Relaxed structures from a DFT study of Ta on Al's site in InAl7N8 (Cm)

They can include metastable forms and reference structures, such as a clean host or a free molecule. Learned potentials proposed many of the starting structures, and made any amorphous part.

A periodic cell (Al55In8N64Ta, charge -1, atomic moments summing to 0.7 μB), relaxed in r2SCAN:
128
Lattice="-10.1702 -6.3149 -0.003 10.1702 -6.3149 0.003 0.0301 -6.3149 10.9582" pbc="T T T"
Al -0.131 -9.443 0.025
N -3.221 -6.318 0.014
N 2.093 -6.295 0.001
Al 5.045 -6.329 0.041
N 6.981 -6.307 0.036
In -5.109 -3.198 0.004
N -2.994 -3.154 0.002
N 1.914 -3.176 0.024
Al -0.044 -3.134 0.039
In 0.109 -12.54 0.056
Ta 2.246 -11.148 0.872
Al -2.599 -7.87 0.949
Al 7.622 -7.887 0.946
Al -2.584 -4.755 0.937
Al -2.575 -11.035 0.97
Al -7.533 -7.973 0.956
N -0.707 -7.966 1.024
Al 2.532 -7.85 0.957
N 4.407 -7.795 1.01
N -5.762 -4.861 1.049
N 4.408 -4.872 1.022
Al 2.533 -4.737 0.953
N -0.689 -4.607 1.012
N -0.685 -1.663 0.988
N -0.76 -10.828 1.095
N -5.648 -7.92 1.094
Al -0.024 -4.706 2.747
Al -0.003 -1.573 2.716
N -3.206 -11.068 2.785
Al -0.067 -11.035 2.791
N -8.25 -7.914 2.755
Al -5.059 -7.903 2.801
N -3.16 -7.872 2.796
Al -0.038 -7.907 2.759
N 1.889 -7.909 2.763
Al 5.067 -7.882 2.75
N 6.978 -7.877 2.762
Al -5.101 -4.769 2.761
N -3.183 -4.758 2.77
Al 5.059 -4.759 2.766
N 1.898 -4.714 2.763
N 1.862 -11.014 2.898
N -5.798 -6.332 3.537
N 4.358 -6.326 3.522
N -0.705 -3.138 3.511
N -0.717 -9.456 3.563
Al 7.576 -9.473 3.641
Al -2.511 -12.636 3.654
N -0.595 -12.64 3.673
Al 2.488 -12.648 3.683
Al -7.579 -9.473 3.656
N -5.662 -9.489 3.692
Al -2.597 -9.47 3.664
N 4.513 -9.475 3.666
Al 2.599 -9.448 3.682
Al -2.486 -6.309 3.662
N -0.568 -6.299 3.677
Al 2.472 -6.312 3.65
N -2.957 -12.628 5.487
Al -0.014 -12.631 5.511
N 1.937 -12.635 5.518
N -8.048 -9.466 5.481
Al -5.089 -9.466 5.517
N -3.141 -9.465 5.517
In 0.024 -9.457 5.5
N 2.13 -9.469 5.498
Al 5.086 -9.486 5.501
N 7.037 -9.481 5.499
In -5.059 -6.318 5.486
N -2.949 -6.312 5.494
Al -0.01 -6.309 5.529
N 1.944 -6.312 5.503
In 5.102 -6.314 5.475
In 0.01 -3.164 5.471
Al -2.515 -14.21 6.423
Al 2.556 -14.207 6.435
Al 7.656 -11.055 6.448
Al -7.604 -11.041 6.417
Al -2.515 -11.048 6.433
Al 2.555 -11.048 6.438
Al 2.568 -7.9 6.421
N -0.643 -14.096 6.482
N -0.639 -11.164 6.489
N -5.729 -10.926 6.467
N 4.435 -10.942 6.491
N -5.735 -8.006 6.5
N 4.445 -8.025 6.457
Al -2.523 -7.887 6.45
N -0.649 -7.769 6.512
N -0.636 -4.848 6.517
N -3.144 -14.246 8.216
Al -0.018 -14.186 8.231
N 1.903 -14.178 8.227
Al 5.083 -14.226 8.248
N -8.233 -11.071 8.222
Al -0.012 -11.067 8.239
N 1.909 -11.065 8.242
Al -5.048 -11.018 8.195
N -3.144 -11.011 8.229
Al 5.082 -11.04 8.232
N 6.995 -11.041 8.245
N 1.914 -7.886 8.206
Al 5.127 -7.931 8.183
N -3.176 -7.906 8.252
Al 0 -7.858 8.259
Al 0.017 -4.776 8.278
Al -7.464 -12.664 9.01
N -5.539 -12.635 8.969
N -0.721 -12.627 8.995
N -5.794 -9.478 8.995
N 4.382 -9.468 8.979
N -0.711 -6.323 9.044
Al -2.486 -15.792 9.118
N -0.578 -15.785 9.124
Al 2.485 -15.769 9.096
Al -2.634 -12.631 9.142
Al 2.588 -12.624 9.132
N 4.508 -12.63 9.146
Al -2.481 -9.466 9.137
N -0.56 -9.468 9.143
Al 2.492 -9.462 9.128
Al 7.587 -12.629 9.155
N -7.34 -12.829 10.808
N -2.942 -15.785 10.943
N 1.867 -15.656 10.928
In 5.134 -9.525 10.926
Al -5.344 -12.699 10.955
In 0.003 -12.614 10.952

A periodic cell (Al55In8N64Ta, charge +1, atomic moments summing to 0.7 μB), relaxed in r2SCAN:
128
Lattice="-10.1702 -6.3149 -0.003 10.1702 -6.3149 0.003 0.0301 -6.3149 10.9582" pbc="T T T"
N -2.932 -9.479 0.008
Al -5.097 -6.362 0.016
N -3.16 -6.318 0.024
N 2.122 -6.302 0.01
Al 5.078 -6.315 0.035
N 7.034 -6.314 0.032
In -5.08 -3.168 0.012
N -2.975 -3.163 0.012
Al -0.021 -3.166 0.038
N 1.93 -3.167 0.028
Al -2.516 -11.058 0.958
N -0.594 -10.934 1.02
Ta 2.397 -10.947 1.033
N -0.678 -7.985 1.025
Al -7.602 -7.936 0.95
Al -2.55 -7.885 0.965
Al 7.635 -7.9 0.963
N -5.734 -7.806 1.015
Al 2.567 -7.848 0.967
N 4.438 -7.781 1.015
N -5.745 -4.908 1.019
N 4.439 -4.856 1.019
Al -2.535 -4.74 0.955
Al 2.558 -4.735 0.96
N -0.661 -4.623 1.018
N -0.653 -1.695 1.018
N -3.157 -11.071 2.762
Al -0.092 -11.037 2.814
N -8.258 -7.905 2.758
Al -5.093 -7.88 2.762
N -3.185 -7.873 2.77
Al -0.021 -7.902 2.762
N 1.901 -7.911 2.765
Al 5.089 -7.875 2.761
N 6.997 -7.88 2.768
Al -5.077 -4.76 2.781
N -3.179 -4.758 2.763
Al 5.088 -4.757 2.761
Al -0.006 -4.718 2.758
N 1.911 -4.716 2.764
Al -0.01 -1.602 2.761
N 1.855 -11.03 2.915
N -0.723 -9.457 3.537
N -5.805 -6.317 3.531
N 4.381 -6.318 3.526
N -0.706 -3.159 3.523
Al 2.493 -12.68 3.722
Al -2.501 -12.641 3.664
N -0.58 -12.641 3.677
Al -7.57 -9.479 3.652
N -5.65 -9.476 3.667
Al -2.61 -9.464 3.664
N 4.526 -9.473 3.676
Al 7.577 -9.475 3.658
Al 2.624 -9.413 3.709
Al -2.491 -6.316 3.659
N -0.572 -6.311 3.667
Al 2.491 -6.304 3.656
In -5.066 -12.627 5.481
N -2.956 -12.629 5.488
Al -0.017 -12.631 5.531
N 1.936 -12.636 5.531
In -10.15 -9.473 5.475
N -8.037 -9.471 5.479
Al -5.094 -9.473 5.522
N -3.146 -9.471 5.51
In 0.021 -9.468 5.489
N 2.131 -9.464 5.505
Al 5.092 -9.474 5.53
N 7.036 -9.475 5.51
In -5.058 -6.32 5.49
N -2.952 -6.318 5.488
Al -0.009 -6.314 5.516
N 1.945 -6.314 5.504
Al -2.524 -14.206 6.434
Al 2.563 -14.212 6.438
Al -2.525 -11.05 6.437
Al 7.652 -11.056 6.437
Al -7.606 -11.049 6.424
Al 2.563 -11.047 6.446
Al -2.523 -7.895 6.44
Al 2.568 -7.889 6.438
N -0.649 -14.097 6.492
N -0.646 -11.161 6.498
N -5.732 -10.937 6.499
N 4.44 -10.939 6.495
N -5.731 -8.01 6.502
N 4.444 -8.008 6.495
N -0.646 -7.777 6.497
N -0.641 -4.85 6.492
N -3.162 -14.227 8.24
Al -0.001 -14.18 8.228
N 1.916 -14.176 8.231
Al 5.094 -14.228 8.246
N -8.248 -11.068 8.238
Al 0.007 -11.066 8.24
N 1.924 -11.066 8.248
Al -5.071 -11.031 8.235
N -3.161 -11.031 8.245
Al 5.093 -11.036 8.236
N 7.006 -11.039 8.243
N -3.163 -7.912 8.249
Al 0.008 -7.879 8.233
N 1.923 -7.882 8.235
Al 5.101 -7.918 8.232
Al 0.003 -4.753 8.229
N -0.695 -12.627 9.006
N -5.788 -9.477 9.018
N 4.399 -9.473 9.008
N -0.688 -6.312 9
Al -2.49 -15.789 9.115
N -0.576 -15.783 9.118
Al 2.498 -15.764 9.069
Al -7.535 -12.647 9.077
N -5.629 -12.633 9.132
Al -2.583 -12.63 9.129
Al 2.61 -12.624 9.136
N 4.533 -12.63 9.148
Al 7.59 -12.631 9.132
Al -2.477 -9.474 9.135
N -0.557 -9.469 9.149
Al 2.507 -9.473 9.134
N 1.857 -15.683 10.905
N -7.981 -12.681 10.908
In 0.033 -6.343 10.941
Al -0.103 -15.74 10.957
In 0.041 -12.623 10.957
In 5.146 -9.491 10.953

A periodic cell (Al27In4N32Ta, charge +2), relaxed in HSE06:
64
Lattice="-5.0701 6.3149 5.4776 5.0701 6.3149 -5.4776 -5.1002 6.3149 -5.4806" pbc="T T T"
Al -0.035 11.035 -8.202
Al -2.615 9.49 -7.368
N -0.733 9.47 -7.43
Al -2.521 12.627 -7.3
N -0.598 12.623 -7.288
Al -2.625 15.791 -7.298
N 1.93 6.318 -5.453
N -3.181 9.507 -5.473
In 0.052 9.521 -5.516
N 2.13 9.464 -5.469
In -5.089 12.637 -5.479
N -2.988 12.642 -5.477
N -3.175 15.782 -5.453
Al -0.041 12.636 -5.431
Al -5.122 15.777 -5.43
N -0.684 7.799 -4.472
Ta -2.606 7.895 -4.522
Al 2.554 7.893 -4.518
N -5.698 7.996 -4.469
N -5.756 10.954 -4.467
Al -2.537 11.119 -4.507
N -0.668 11.146 -4.469
Al -2.549 14.21 -4.526
N -5.761 14.312 -4.467
N -5.758 17.248 -4.461
N -3.187 4.718 -2.71
Al -0.021 4.762 -2.725
N 1.892 4.765 -2.715
Al -5.171 7.906 -2.685
N -3.199 7.907 -2.663
Al 0.011 7.88 -2.671
N 1.908 7.878 -2.719
Al -5.107 11.028 -2.725
N -3.187 11.025 -2.715
Al -0.014 11.066 -2.727
Al -5.103 14.226 -2.732
N -3.191 14.226 -2.718
N -0.723 6.323 -1.956
N -0.722 12.628 -1.975
N -5.807 9.477 -1.949
Al -7.577 12.613 -1.89
Al -2.5 3.144 -1.837
N -0.583 3.161 -1.825
Al -2.598 6.262 -1.767
Al -2.487 9.525 -1.764
N -0.583 9.473 -1.813
N -5.668 12.631 -1.811
Al -2.614 12.64 -1.841
Al -0.099 3.186 0.015
N -3.16 6.31 0.045
In -5.081 9.471 0.003
N -2.979 9.475 0.029
N -8.078 12.598 -0.011
Al -5.068 12.588 0.007
In -0.075 12.594 -0.03
Al -2.532 4.737 0.964
N -5.741 7.789 1.011
Al -2.535 7.892 0.958
Al -7.615 10.988 0.973
Al -2.541 11.048 0.967
N -5.747 11.172 1.007
Al -5.09 7.878 2.748
N -3.175 4.745 2.763
N -3.171 7.875 2.776

A periodic cell (Al27In4N32Ta, charge +1, net moment 1 μB), relaxed in HSE06:
64
Lattice="-5.0701 6.3149 5.4776 5.0701 6.3149 -5.4776 -5.1002 6.3149 -5.4806" pbc="T T T"
Al -0.039 11.034 -8.186
Al -2.625 9.495 -7.357
N -0.737 9.47 -7.412
Al -2.53 12.625 -7.287
N -0.612 12.619 -7.272
Al -2.637 15.793 -7.288
In 0.006 9.46 -5.466
N 2.116 9.463 -5.465
N -3.257 9.57 -5.517
In -5.09 12.636 -5.466
N -2.989 12.643 -5.461
N 1.927 6.315 -5.447
Al -0.041 12.626 -5.423
Al -5.116 15.782 -5.416
N -3.173 15.78 -5.438
N -0.668 7.739 -4.457
Al 2.552 7.886 -4.516
N -5.694 7.998 -4.462
N -5.776 10.957 -4.456
Al -2.536 11.096 -4.506
N -0.666 11.146 -4.464
Al -2.548 14.211 -4.515
N -5.76 14.315 -4.455
N -5.752 17.259 -4.451
Ta -2.7 7.988 -4.442
N -3.192 4.726 -2.707
Al -0.028 4.759 -2.722
N 1.887 4.771 -2.716
Al -5.185 7.903 -2.667
Al -0.002 7.874 -2.694
N 1.909 7.875 -2.708
Al -5.109 11.026 -2.72
N -3.189 11.029 -2.707
Al -0.02 11.067 -2.717
Al -5.105 14.226 -2.717
N -3.194 14.228 -2.711
N -3.232 7.916 -2.561
N -0.723 12.628 -1.956
N -0.725 6.318 -1.938
N -5.82 9.48 -1.937
Al -7.565 12.612 -1.867
Al -2.519 3.151 -1.832
N -0.607 3.161 -1.831
Al -2.603 6.267 -1.753
Al -2.471 9.529 -1.76
N -0.567 9.473 -1.794
N -5.653 12.625 -1.818
Al -2.615 12.64 -1.823
Al -0.122 3.196 0.008
In -5.068 9.461 0.005
N -2.965 9.483 0.04
N -8.021 12.581 -0.041
Al -5.095 12.591 0.028
In 0.005 12.595 -0.019
N -3.163 6.307 0.062
Al -2.549 4.731 0.974
N -5.74 7.782 1.017
Al -2.534 7.895 0.968
Al -7.607 11.017 0.961
N -5.737 11.144 1.014
Al -2.533 11.062 0.969
N -3.182 4.745 2.768
Al -5.095 7.875 2.758
N -3.175 7.877 2.777

A periodic cell (Al27In4N32Ta, net moment 2 μB), relaxed in HSE06:
64
Lattice="-5.0701 6.3149 5.4776 5.0701 6.3149 -5.4776 -5.1002 6.3149 -5.4806" pbc="T T T"
Al -0.027 11.039 -8.209
Al -2.619 9.511 -7.359
N -0.727 9.474 -7.442
Al -2.528 12.631 -7.306
N -0.615 12.613 -7.289
Al -2.636 15.788 -7.31
N -3.262 9.658 -5.553
N 1.945 6.316 -5.47
In -0.015 9.437 -5.48
N 2.111 9.465 -5.489
In -5.082 12.636 -5.489
N -2.981 12.659 -5.477
N -3.165 15.763 -5.455
Al -0.029 12.623 -5.445
Al -5.108 15.784 -5.441
N -0.648 7.719 -4.495
Al 2.563 7.891 -4.538
N -5.679 8.012 -4.479
Ta -2.78 7.969 -4.505
N -5.776 10.961 -4.479
Al -2.527 11.1 -4.533
N -0.654 11.148 -4.484
Al -2.535 14.212 -4.532
N -5.75 14.317 -4.476
N -5.737 17.266 -4.476
N -3.18 4.731 -2.727
Al -0.017 4.759 -2.744
N 1.897 4.779 -2.742
Al -5.15 7.901 -2.677
Al -0.02 7.867 -2.746
N 1.909 7.873 -2.731
Al -5.096 11.021 -2.746
N -3.176 11.032 -2.724
Al -0.014 11.065 -2.738
Al -5.097 14.226 -2.736
N -3.182 14.229 -2.729
N -3.254 7.938 -2.507
N -0.719 6.313 -1.959
N -5.822 9.483 -1.958
N -0.709 12.629 -1.969
N -0.604 3.161 -1.854
Al -7.552 12.597 -1.892
N -5.637 12.62 -1.855
Al -2.514 3.158 -1.848
Al -2.605 6.301 -1.782
Al -2.465 9.502 -1.788
N -0.554 9.47 -1.817
Al -2.6 12.636 -1.839
N -7.987 12.49 -0.096
Al -0.085 3.208 -0.019
N -3.154 6.307 0.048
In -5.045 9.455 -0.026
N -2.946 9.492 0.031
In -10.114 12.607 -0.036
Al -5.092 12.594 0.004
Al -2.547 4.725 0.946
Al -7.584 11.001 0.937
Al -2.517 11.071 0.947
N -5.724 7.782 0.999
Al -2.524 7.9 0.952
N -5.712 11.129 0.993
N -3.178 4.736 2.735
Al -5.083 7.876 2.745
N -3.162 7.88 2.764

A periodic cell (Al27In4N32Ta, charge -1, net moment 1 μB), relaxed in HSE06:
64
Lattice="-5.0701 6.3149 5.4776 5.0701 6.3149 -5.4776 -5.1002 6.3149 -5.4806" pbc="T T T"
Al -0.039 11.066 -8.231
N -0.733 9.487 -7.446
Al -2.62 9.493 -7.34
Al -2.531 12.64 -7.275
N -0.615 12.628 -7.258
Al -2.636 15.801 -7.285
In -0.054 9.453 -5.478
N 2.044 9.482 -5.483
N -3.232 9.595 -5.491
In -5.091 12.643 -5.457
N 1.825 6.319 -5.443
In -5.022 6.423 -5.424
N -2.99 12.65 -5.446
Al -0.036 12.622 -5.414
Al -5.127 15.837 -5.43
N -3.173 15.773 -5.43
Ta -2.827 7.794 -4.594
Al 2.428 7.889 -4.507
N -5.779 10.955 -4.482
Al -2.538 11.096 -4.499
N -0.668 11.154 -4.453
Al -2.534 14.211 -4.504
N -5.747 14.35 -4.488
N -5.784 17.305 -4.484
N -0.667 7.79 -4.417
N -5.918 8.106 -4.369
Al -5.088 11.018 -2.752
Al -5.076 14.252 -2.757
N -3.185 4.725 -2.713
Al 0.005 4.733 -2.66
N 1.91 4.778 -2.686
Al -5.185 7.912 -2.687
Al -0.039 7.873 -2.685
N 1.863 7.878 -2.66
N -3.18 11.019 -2.71
Al -0.04 11.084 -2.692
N -3.173 14.248 -2.713
N -3.24 7.936 -2.574
N -5.579 12.64 -1.975
N -0.733 6.304 -1.922
N -5.816 9.501 -1.91
Al -7.501 12.595 -1.934
N -0.765 12.611 -1.907
N -0.605 3.14 -1.789
Al -2.518 3.16 -1.815
Al -2.618 6.296 -1.782
Al -2.484 9.504 -1.782
N -0.58 9.483 -1.794
Al -2.659 12.637 -1.783
N -7.374 12.436 -0.13
Al -0.114 3.143 0.042
In -5.034 9.423 0.011
N -2.947 9.49 0.033
Al -5.377 12.566 0.014
N -3.157 6.317 0.056
Al -2.556 4.715 0.951
N -5.728 7.762 1.047
Al -2.519 7.913 0.957
Al -7.528 10.974 0.972
Al -2.568 11.103 0.954
N -5.649 11.028 1.109
N -3.194 4.74 2.744
Al -5.092 7.842 2.816
N -3.16 7.877 2.76

A periodic cell (Al27In4N32Ta, charge -2), relaxed in HSE06:
64
Lattice="-5.0701 6.3149 5.4776 5.0701 6.3149 -5.4776 -5.1002 6.3149 -5.4806" pbc="T T T"
Al -0.024 11.082 -8.256
N -0.723 9.496 -7.468
Al -2.609 9.504 -7.332
Al -2.522 12.643 -7.28
N -0.608 12.625 -7.259
Al -2.627 15.803 -7.292
N 1.829 6.318 -5.453
In -0.067 9.452 -5.491
N 2.04 9.483 -5.489
N -3.201 9.632 -5.506
In -5.079 12.623 -5.461
In -5.077 6.406 -5.449
Al -0.025 12.626 -5.419
N -2.978 12.664 -5.449
Al -5.13 15.835 -5.44
N -3.171 15.785 -5.434
Ta -2.884 7.71 -4.648
Al 2.426 7.896 -4.509
N -5.771 10.93 -4.5
Al -2.526 11.092 -4.515
N -0.655 11.161 -4.465
Al -2.524 14.219 -4.505
N -5.74 14.339 -4.507
N -5.82 17.268 -4.484
N -0.629 7.807 -4.414
N -5.923 8.111 -4.369
Al -5.09 11.008 -2.768
Al -5.079 14.258 -2.77
N -3.169 4.719 -2.703
Al 0.004 4.733 -2.666
N 1.907 4.785 -2.695
Al -5.143 7.888 -2.712
Al -0.035 7.876 -2.695
N 1.869 7.881 -2.655
N -3.186 11.015 -2.726
Al -0.041 11.084 -2.706
N -3.178 14.254 -2.722
N -3.216 7.946 -2.573
N -5.572 12.64 -1.992
N -0.806 12.599 -1.958
N -0.723 6.304 -1.925
N -5.811 9.489 -1.926
Al -7.504 12.611 -1.944
N -0.6 3.139 -1.8
Al -2.509 3.157 -1.811
Al -2.61 6.312 -1.797
Al -2.481 9.5 -1.802
N -0.573 9.488 -1.799
Al -2.675 12.631 -1.804
N -7.335 12.441 -0.148
Al -0.044 3.104 0.02
N -3.147 6.315 0.048
In -5.043 9.431 -0.001
N -2.956 9.488 0.015
Al -5.362 12.592 0.022
Al -2.545 4.707 0.939
Al -2.513 7.917 0.938
Al -2.581 11.093 0.946
N -5.716 7.769 1.046
Al -7.546 10.996 0.973
N -5.654 11.038 1.104
N -3.189 4.747 2.738
N -3.143 7.89 2.735
Al -5.077 7.835 2.833

A periodic cell (Al27In4N32Ta, charge -4, net moment 2 μB), relaxed in HSE06:
64
Lattice="-5.0701 6.3149 5.4776 5.0701 6.3149 -5.4776 -5.1002 6.3149 -5.4806" pbc="T T T"
Al 0.003 11.1 -8.281
N -0.667 9.542 -7.612
Al 2.486 9.484 -7.27
N -0.586 12.632 -7.283
Al -2.598 15.824 -7.251
Al -2.571 9.401 -7.211
Al -2.49 12.611 -7.249
In -5.012 6.568 -5.473
In -0.32 9.36 -5.501
N 1.916 9.531 -5.506
N -3.51 9.774 -5.52
In -5.054 12.562 -5.444
N -2.956 12.638 -5.416
Al -0.02 12.626 -5.445
N -3.139 15.801 -5.402
Al -5.093 15.854 -5.443
Ta -2.643 7.896 -4.776
N -5.694 17.373 -4.553
Al 2.106 7.861 -4.494
Al -2.531 11.007 -4.508
N -0.633 11.197 -4.461
Al -2.519 14.209 -4.513
N -5.7 14.326 -4.535
N 0.041 7.632 -4.366
N -5.895 10.966 -4.446
Al -5.2 7.925 -2.774
Al -5.107 11.036 -2.766
Al -5.064 14.262 -2.778
N -3.159 4.75 -2.727
N 1.964 4.752 -2.693
N -3.198 11.022 -2.725
Al -0.023 11.091 -2.707
N -3.167 14.236 -2.728
Al 0.057 4.699 -2.647
Al 0.051 7.846 -2.604
N -3.279 7.923 -2.597
N 1.929 7.881 -2.482
N -0.758 12.626 -1.966
N -5.577 12.653 -1.971
N -0.722 6.276 -1.907
N -5.791 9.518 -1.923
Al -2.468 9.461 -1.887
N -0.676 3.127 -1.808
Al -2.617 6.334 -1.818
N -0.55 9.481 -1.805
Al -2.625 12.609 -1.823
Al -7.512 12.713 -1.834
N -3.156 6.337 0.028
In -4.944 9.397 -0.034
N -2.861 9.474 -0.017
N -7.265 12.442 -0.013
Al -5.233 12.505 0.024
N -3.168 12.503 -0.049
Al -0.245 3.13 0.07
Al -2.477 7.905 0.921
Al -2.484 11.075 0.937
Al -2.656 4.72 0.958
N -5.72 7.779 1.001
Al -7.454 10.963 1.018
N -1.035 1.748 1.093
N -5.58 10.958 1.112
N -3.182 7.899 2.667
N -3.188 4.783 2.81
Al -5.097 7.866 2.777

A periodic cell (Al27In4N32Ta, charge -3, net moment 1 μB), relaxed in HSE06:
64
Lattice="-5.0701 6.3149 5.4776 5.0701 6.3149 -5.4776 -5.1002 6.3149 -5.4806" pbc="T T T"
Al -0.005 11.086 -8.251
N -0.709 9.526 -7.556
Al -2.602 9.504 -7.319
Al 2.495 9.483 -7.281
N -0.586 12.626 -7.271
Al -2.588 15.809 -7.252
Al -2.492 12.622 -7.245
N -3.439 9.706 -5.578
In -5.048 6.549 -5.461
In -0.312 9.346 -5.459
N 1.927 9.529 -5.521
In -5.057 12.583 -5.443
N -2.958 12.629 -5.414
Al -0.015 12.622 -5.433
N -3.137 15.81 -5.407
Al -5.089 15.85 -5.436
Ta -2.728 7.922 -4.695
Al 2.113 7.862 -4.499
N -5.853 10.951 -4.462
Al -2.519 11.004 -4.517
N -0.634 11.186 -4.461
Al -2.515 14.212 -4.511
N -5.704 14.333 -4.514
N -5.698 17.357 -4.525
N 0.086 7.631 -4.36
Al -5.217 7.914 -2.762
Al -5.088 11.02 -2.768
Al -5.067 14.258 -2.764
Al 0.019 4.729 -2.676
N -3.167 4.753 -2.729
N 1.935 4.784 -2.727
N -3.189 11.007 -2.738
Al -0.018 11.079 -2.708
N -3.172 14.236 -2.73
Al 0.059 7.85 -2.599
N -3.252 7.909 -2.609
N 1.938 7.879 -2.477
N -5.579 12.638 -1.964
N -0.745 12.618 -1.965
N -0.728 6.289 -1.904
N -5.778 9.509 -1.918
Al -2.457 9.46 -1.872
Al -7.494 12.631 -1.887
N -0.662 3.138 -1.825
Al -2.614 6.323 -1.797
N -0.546 9.481 -1.794
Al -2.619 12.605 -1.838
N -3.16 12.504 -0.068
Al -0.228 3.114 0.044
N -3.149 6.336 0.049
In -4.963 9.416 -0.015
N -2.878 9.465 -0.001
N -7.339 12.531 -0.043
Al -5.223 12.529 0.013
Al -2.627 4.701 0.942
Al -2.478 7.903 0.944
Al -2.486 11.083 0.914
N -5.708 7.778 1.016
Al -7.496 11.004 0.992
N -1.029 1.756 1.097
N -5.63 11.004 1.082
N -3.149 7.89 2.747
N -3.175 4.758 2.79
Al -5.091 7.862 2.79

A periodic cell (Al27In4N32Ta), relaxed in HSE06:
64
Lattice="-5.0701 6.3149 5.4776 5.0701 6.3149 -5.4776 -5.1002 6.3149 -5.4806" pbc="T T T"
Al -0.043 11.037 -8.186
Al -2.635 9.49 -7.36
N -0.744 9.472 -7.41
Al -2.542 12.614 -7.276
N -0.63 12.61 -7.261
Al -2.648 15.793 -7.28
In -4.991 6.33 -5.462
N 2.083 9.468 -5.471
N -3.316 9.581 -5.541
In -5.081 12.63 -5.467
N 1.912 6.307 -5.449
In -0.04 9.448 -5.435
N -2.979 12.613 -5.442
Al -0.03 12.635 -5.425
Al -5.103 15.797 -5.413
N -3.163 15.765 -5.426
N -0.657 7.698 -4.479
Al 2.504 7.88 -4.517
N -5.776 8.009 -4.454
N -5.795 10.959 -4.463
Al -2.503 11.045 -4.472
Al -2.541 14.197 -4.512
N -5.745 14.321 -4.457
N -5.735 17.286 -4.459
Ta -2.741 8.092 -4.396
N -0.631 11.178 -4.45
N -3.194 4.724 -2.712
Al -0.025 4.757 -2.722
N 1.891 4.766 -2.726
Al -5.231 7.895 -2.674
Al -0.024 7.882 -2.721
N 1.895 7.867 -2.691
Al -5.113 11.027 -2.728
N -3.202 11.052 -2.692
Al -0.004 11.082 -2.699
Al -5.098 14.227 -2.715
N -3.186 14.227 -2.708
N -3.307 7.898 -2.546
N -0.732 6.321 -1.941
N -5.833 9.485 -1.936
Al -7.547 12.609 -1.858
N -0.705 12.637 -1.916
Al -2.535 3.155 -1.831
N -0.624 3.163 -1.835
Al -2.615 6.272 -1.766
Al -2.436 9.516 -1.833
N -0.526 9.483 -1.78
N -5.641 12.625 -1.847
Al -2.604 12.642 -1.804
Al -0.162 3.185 0.007
In -5.031 9.448 -0.014
N -2.929 9.482 0.004
N -7.922 12.547 -0.047
Al -5.122 12.57 0.013
N -3.155 6.315 0.054
Al -2.518 11.067 0.947
Al -2.567 4.73 0.97
N -5.731 7.786 1.018
Al -2.519 7.903 0.956
Al -7.577 11.013 0.951
N -5.708 11.108 1.017
N -3.174 4.748 2.767
Al -5.095 7.875 2.765
N -3.172 7.875 2.765

A periodic cell (Al27In4N32Ta, charge -1, net moment 3 μB), relaxed in HSE06:
64
Lattice="-5.0701 6.3149 5.4776 5.0701 6.3149 -5.4776 -5.1002 6.3149 -5.4806" pbc="T T T"
Al -0.022 11.06 -8.21
N -0.722 9.482 -7.463
Al -2.607 9.522 -7.359
Al -2.521 12.644 -7.288
N -0.604 12.623 -7.269
Al -2.626 15.776 -7.291
N -3.17 9.689 -5.56
N 1.872 6.298 -5.463
In -0.083 9.469 -5.479
N 2.024 9.484 -5.487
In -5.076 12.61 -5.463
N -2.978 12.673 -5.455
Al -0.082 6.283 -5.446
In -5.06 6.412 -5.432
Al -5.132 9.419 -5.413
Al -0.023 12.633 -5.424
Al -5.109 15.805 -5.425
N -3.164 15.756 -5.433
N -0.634 7.756 -4.453
Ta -2.86 7.905 -4.546
Al 2.379 7.896 -4.507
N -5.764 10.93 -4.467
Al -2.521 11.121 -4.515
Al -2.529 14.215 -4.504
N -5.742 14.318 -4.472
N -5.739 17.293 -4.478
N -5.978 8.038 -4.405
N -0.655 11.175 -4.441
N -3.175 4.726 -2.708
Al -0.015 4.743 -2.702
N 1.9 4.79 -2.731
Al -5.12 7.908 -2.741
Al -0.053 7.869 -2.698
N 1.847 7.873 -2.661
Al -5.094 11.007 -2.732
N -3.173 11.026 -2.708
Al -0.011 11.074 -2.697
Al -5.09 14.228 -2.73
N -3.178 14.224 -2.705
N -3.196 7.924 -2.48
N -0.72 6.295 -1.926
N -5.807 9.474 -1.932
Al -7.553 12.584 -1.891
N -5.639 12.621 -1.854
N -0.714 12.624 -1.921
Al -2.515 3.155 -1.809
N -0.599 3.151 -1.802
Al -2.598 6.295 -1.758
Al -2.473 9.498 -1.757
N -0.571 9.484 -1.79
Al -2.606 12.63 -1.808
N -7.948 12.442 -0.105
In -5.044 9.451 -0.002
N -3.147 6.302 0.074
N -2.947 9.494 0.061
Al -2.544 4.7 0.955
N -5.718 7.783 1.037
Al -2.519 7.896 0.966
Al -7.586 10.985 0.961
N -5.716 11.116 1.034
Al -2.523 11.087 0.958
N -3.174 4.721 2.746
Al -5.079 7.871 2.795
N -3.153 7.878 2.777
